Relaxed crystal structures

ErPt2B2C (I4/mmm), relaxed in r2SCAN:
{"group": "I4/mmm", "cell": {"a": 3.76, "c": 10.786}, "sites": [["Er", "2a", 0, 0, 0], ["Pt", "4d", 0, 0.5, 0.25], ["B", "4e", 0, 0, 0.3637], ["C", "2b", 0, 0, 0.5]]}

ErRe2SiC (Cmcm), relaxed in r2SCAN:
{"group": "Cmcm", "cell": {"a": 3.908, "b": 10.831, "c": 7.234}, "sites": [["Er", "4c", 0, 0.5421, 0.25], ["Re", "8f", 0, 0.8265, 0.0611], ["Si", "4c", 0, 0.2646, 0.25], ["C", "4a", 0, 0, 0]]}

ErNb4C5 (R-3m), relaxed in r2SCAN:
{"group": "R-3m", "cell": {"a": 3.214, "c": 39.86}, "sites": [["Er", "3a", 0, 0, 0], ["Nb", "6c", 0, 0, 0.4032], ["Nb", "6c", 0, 0, 0.1988], ["C", "6c", 0, 0, 0.2942], ["C", "6c", 0, 0, 0.1024], ["C", "3b", 0, 0, 0.5]]}

ErRu3C (Pm-3m), relaxed in r2SCAN:
{"group": "Pm-3m", "cell": {"a": 4.116}, "sites": [["Er", "1a", 0, 0, 0], ["Ru", "3c", 0, 0.5, 0.5], ["C", "1b", 0.5, 0.5, 0.5]]}

ErNb4C5 (C2/m), relaxed in r2SCAN:
{"group": "C2/m", "cell": {"a": 10.714, "b": 3.217, "c": 7.921, "beta": 119.64}, "sites": [["Er", "2a", 0, 0, 0], ["Nb", "4i", 0.1997, 0, 0.7947], ["Nb", "4i", 0.4012, 0, 0.5993], ["C", "4i", 0.2054, 0, 0.3123], ["C", "4i", 0.3914, 0, 0.1077], ["C", "2c", 0, 0, 0.5]]}

ErTa4C5 (R-3m), relaxed in r2SCAN:
{"group": "R-3m", "cell": {"a": 3.2, "c": 39.771}, "sites": [["Er", "3a", 0, 0, 0], ["Ta", "6c", 0, 0, 0.403], ["Ta", "6c", 0, 0, 0.1985], ["C", "6c", 0, 0, 0.2938], ["C", "6c", 0, 0, 0.1026], ["C", "3b", 0, 0, 0.5]]}

ErNb4C5 (I4/m), relaxed in r2SCAN:
{"group": "I4/m", "cell": {"a": 7.204, "c": 4.566}, "sites": [["Er", "2a", 0, 0, 0], ["Nb", "8h", 0.1994, 0.3987, 0], ["C", "2b", 0, 0, 0.5], ["C", "8h", 0.3099, 0.101, 0]]}

ErNb4C5 (R-3m), relaxed in PBEsol:
{"group": "R-3m", "cell": {"a": 3.189, "c": 39.583}, "sites": [["Er", "3a", 0, 0, 0], ["Nb", "6c", 0, 0, 0.4033], ["Nb", "6c", 0, 0, 0.1988], ["C", "6c", 0, 0, 0.2942], ["C", "6c", 0, 0, 0.1024], ["C", "3b", 0, 0, 0.5]]}

ErNb4C5 (P63/mmc), relaxed in r2SCAN:
{"group": "P6_3/mmc", "cell": {"a": 3.206, "c": 26.984}, "sites": [["Er", "2a", 0, 0, 0], ["C", "4f", "1/3", "2/3", 0.0578], ["Nb", "4f", "2/3", "1/3", 0.1037], ["C", "4e", 0, 0, 0.152], ["Nb", "4f", "1/3", "2/3", 0.1973], ["C", "2d", "2/3", "1/3", 0.25]]}

ErNb4C5 (P-1), relaxed in r2SCAN:
{"group": "P-1", "cell": {"a": 5.589, "b": 5.589, "c": 8.532, "alpha": 70.79, "beta": 102.49, "gamma": 80.26}, "sites": [["Er", "2i", 0.1004, 0.8004, 0.2002], ["Nb", "2i", 0.4004, 0.2021, 0.3002], ["Nb", "2i", 0.7015, 0.6019, 0.4023], ["Nb", "2i", 0.801, 0.3982, 0.1038], ["Nb", "1b", 0, 0, 0.5], ["Nb", "1d", 0.5, 0, 0], ["C", "2i", 0.1633, 0.2153, 0.0522], ["C", "2i", 0.462, 0.5924, 0.1488], ["C", "2i", 0.7382, 0.0045, 0.2532], ["C", "2i", 0.0468, 0.3904, 0.354], ["C", "2i", 0.3569, 0.801, 0.4571]]}

ErNb3C4 (R-3m), relaxed in r2SCAN:
{"group": "R-3m", "cell": {"a": 3.225, "c": 32.124}, "sites": [["Er", "3a", 0, 0, 0], ["Nb", "3b", 0, 0, 0.5], ["Nb", "6c", 0, 0, 0.2468], ["C", "6c", 0, 0, 0.3819], ["C", "6c", 0, 0, 0.1269]]}

ErNb3C4 (P2/c), relaxed in r2SCAN:
{"group": "P2/c", "cell": {"a": 5.631, "b": 6.481, "c": 5.598, "beta": 109.65}, "sites": [["Er", "2e", 0, 0.1245, 0.25], ["Nb", "2e", 0, 0.621, 0.25], ["Nb", "2f", 0.5, 0.375, 0.25], ["Nb", "2f", 0.5, 0.8688, 0.25], ["C", "4g", 0.2668, 0.1348, 0.0001], ["C", "4g", 0.2583, 0.3819, 0.5068]]}

ErNb3C4 (R-3m), relaxed in r2SCAN:
{"group": "R-3m", "cell": {"a": 3.226, "c": 64.188}, "sites": [["Er", "6c", 0, 0, 0.0634], ["Nb", "6c", 0, 0, 0.3133], ["Nb", "6c", 0, 0, 0.44], ["Nb", "6c", 0, 0, 0.1866], ["C", "3a", 0, 0, 0], ["C", "6c", 0, 0, 0.3725], ["C", "6c", 0, 0, 0.2457], ["C", "6c", 0, 0, 0.1269], ["C", "3b", 0, 0, 0.5]]}
